Relaxed structures: AuSn with Zn on 1 of 10 Au sites and In on 3 of 10 Sn sites

The cell and atoms relaxed within their starting symmetry. The learned potential PET-MAD chose the sites of any additives.

The crystal (Au9In3Sn7Zn), relaxed in r2SCAN:
20
Lattice="7.0286 -0.002 -0.0102 -0.0023 7.542 0.0002 -0.3645 -3.7703 8.5246" pbc="T T T"
Au 6.893 7.487 0.062
Sn 2.344 1.273 0.828
Sn 5.94 2.514 0.85
Zn 4.849 -0.006 1.702
Au 1.331 3.767 1.701
Sn 3.743 5.015 2.557
Sn 0.321 6.264 2.577
Au 2.79 0.035 3.328
Au 6.208 3.763 3.433
Sn 5.11 1.294 4.304
In 1.607 2.498 4.283
Au 0.511 0.008 5.076
Au 3.988 3.812 5.114
In 2.888 -1.242 5.924
Sn 6.438 -2.513 5.996
Au 5.342 -0.022 6.816
Au 1.784 3.79 6.843
In 0.725 1.273 7.638
Sn 4.191 2.471 7.62
Au 3.127 -0.015 8.492
